Relaxed structures from a DFT study of a free-standing (11-20) film of 7 cation layers cut from wurtzite (P63mc) AlN; bare

They can include metastable forms, forms that only their symmetry keeps from distorting, and reference structures, such as a clean host or a free molecule. Many lattices were held, and may come from another functional. Learned potentials proposed many of the starting structures, and made any amorphous part.

A film (14 Al and 14 N atoms), relaxed in r2SCAN+rVV10:
28
Lattice="4.9695 0 0 0 5.3723 0 0 0 23.3" pbc="T T F"
N 1.825 1.787 7.008
N 4.309 3.584 7.008
Al 0.058 1.95 7.181
Al 2.543 3.422 7.181
Al 2.44 0.882 8.5
N 4.335 0.896 8.541
N 1.85 4.475 8.541
Al 4.925 4.489 8.5
N 1.864 1.78 10.094
Al 4.934 1.796 10.109
Al 2.449 3.575 10.109
N 4.349 3.591 10.094
Al 2.447 0.893 11.65
N 4.344 0.896 11.65
Al 4.932 4.478 11.65
N 1.859 4.475 11.65
N 1.864 1.78 13.206
Al 4.934 1.796 13.191
Al 2.449 3.575 13.191
N 4.348 3.591 13.206
Al 2.44 0.882 14.8
N 4.335 0.896 14.759
N 1.85 4.475 14.759
Al 4.925 4.489 14.8
Al 0.057 1.949 16.119
Al 2.542 3.422 16.119
N 1.825 1.787 16.292
N 4.309 3.584 16.291
